Relaxed structures: P-62m TaN(10-10) on R-3m Bi3Se4(0001)

8 cells of TaN(10-10) on 7 of Bi3Se4(0001), with [1-213] along [41-50]; the film is strained by −1.5% and −4.5% in the plane and +2.7% along its normal. The learned potential PET-MAD placed the film on the substrate, for up to three pairs of terminations. DFT then relaxed up to 6 Å on each side of the interface, with the rest of the substrate held and the rest of the film rigid, and the same atoms of each slab alone.

The strained slab of P-62m TaN(10-10) alone (72 N and 72 Ta atoms), relaxed in r2SCAN+rVV10:
144
Lattice="-2.1635 11.242 0 -8.6541 -7.4947 0 0 0 25.92" pbc="T T F"
N -8.605 -3.116 6.43
N -6.441 -1.242 6.43
N -4.278 0.632 6.43
N -9.686 2.505 6.43
N -2.114 2.505 6.43
N -7.523 4.379 6.43
N -5.359 6.253 6.43
N -3.196 8.126 6.43
Ta -8.288 -1.298 6.985
Ta -6.125 0.576 6.985
Ta -3.961 2.449 6.985
Ta -9.37 4.323 6.985
Ta -1.798 4.323 6.985
Ta -7.207 6.197 6.985
Ta -5.043 8.07 6.985
Ta -2.88 9.944 6.985
Ta -7.858 -3.982 8.231
Ta -5.695 -2.108 8.231
Ta -3.531 -0.234 8.231
Ta -8.94 1.639 8.231
Ta -1.368 1.639 8.231
Ta -6.777 3.513 8.231
Ta -4.613 5.387 8.231
Ta -2.45 7.26 8.231
N -6.559 -5.479 8.443
N -4.395 -3.606 8.443
N -2.232 -1.732 8.443
N -7.64 0.142 8.443
N -0.068 0.142 8.443
N -5.477 2.015 8.443
N -3.313 3.889 8.443
N -1.15 5.763 8.443
Ta -8.358 -1.216 9.909
Ta -6.195 0.658 9.909
Ta -4.031 2.532 9.909
Ta -9.44 4.405 9.909
Ta -1.868 4.405 9.909
Ta -7.277 6.279 9.909
Ta -5.113 8.153 9.909
Ta -2.95 10.026 9.909
N -8.412 -3.338 10.11
N -6.249 -1.464 10.11
N -4.085 0.409 10.11
N -9.494 2.283 10.11
N -1.922 2.283 10.11
N -7.33 4.157 10.11
N -5.167 6.03 10.11
N -3.004 7.904 10.11
N -6.816 -5.183 11.166
N -4.652 -3.31 11.166
N -2.489 -1.436 11.166
N -7.897 0.438 11.166
N -0.325 0.438 11.166
N -5.734 2.311 11.166
N -3.57 4.185 11.166
N -1.407 6.059 11.166
Ta -8.894 -4.967 11.43
Ta -6.731 -3.094 11.43
Ta -4.567 -1.22 11.43
Ta -9.976 0.654 11.43
Ta -2.404 0.654 11.43
Ta -7.813 2.527 11.43
Ta -5.649 4.401 11.43
Ta -3.485 6.275 11.43
N -8.136 -3.652 12.96
Ta -9.445 -2.151 12.958
N -5.973 -1.778 12.96
Ta -7.282 -0.277 12.958
N -3.809 0.095 12.96
Ta -5.118 1.596 12.958
N -9.218 1.969 12.96
N -1.646 1.969 12.96
Ta -10.527 3.47 12.958
Ta -2.955 3.47 12.958
N -7.055 3.843 12.96
Ta -8.364 5.344 12.958
N -4.891 5.716 12.96
Ta -6.2 7.217 12.958
N -2.728 7.59 12.96
Ta -4.037 9.091 12.958
Ta -8.88 -4.984 14.499
Ta -6.716 -3.111 14.499
Ta -4.553 -1.237 14.499
Ta -9.962 0.637 14.499
Ta -2.389 0.637 14.499
Ta -7.798 2.51 14.499
Ta -5.635 4.384 14.499
Ta -3.471 6.258 14.499
N -6.792 -5.211 14.769
N -4.629 -3.337 14.769
N -2.465 -1.464 14.769
N -7.874 0.41 14.769
N -0.302 0.41 14.769
N -5.71 2.284 14.769
N -3.547 4.157 14.769
N -1.383 6.031 14.769
N -8.405 -3.348 15.804
N -6.241 -1.474 15.804
N -4.078 0.399 15.804
N -9.487 2.273 15.804
N -1.914 2.273 15.804
N -7.323 4.147 15.804
N -5.16 6.02 15.804
N -2.996 7.894 15.804
Ta -8.337 -1.24 16.028
Ta -6.174 0.633 16.028
Ta -4.01 2.507 16.028
Ta -9.419 4.381 16.028
Ta -1.847 4.381 16.028
Ta -7.256 6.254 16.028
Ta -5.092 8.128 16.028
Ta -2.929 10.002 16.028
N -6.529 -5.516 17.534
N -4.365 -3.642 17.534
N -2.202 -1.768 17.534
N -7.61 0.105 17.534
N -0.038 0.105 17.534
N -5.447 1.979 17.534
N -3.283 3.853 17.534
N -1.12 5.726 17.534
Ta -7.835 -4.002 17.671
Ta -5.672 -2.128 17.671
Ta -3.509 -0.254 17.671
Ta -8.917 1.619 17.671
Ta -1.345 1.619 17.671
Ta -6.754 3.493 17.671
Ta -4.59 5.367 17.671
Ta -2.427 7.24 17.671
Ta -8.264 -1.321 18.977
Ta -6.101 0.552 18.977
Ta -3.937 2.426 18.977
Ta -9.346 4.3 18.977
Ta -1.774 4.3 18.977
Ta -7.182 6.173 18.977
Ta -5.019 8.047 18.977
Ta -2.855 9.921 18.977
N -8.502 -3.233 19.403
N -6.338 -1.36 19.403
N -4.175 0.514 19.403
N -9.584 2.388 19.403
N -2.011 2.388 19.403
N -7.42 4.261 19.403
N -5.256 6.135 19.403
N -3.093 8.009 19.403
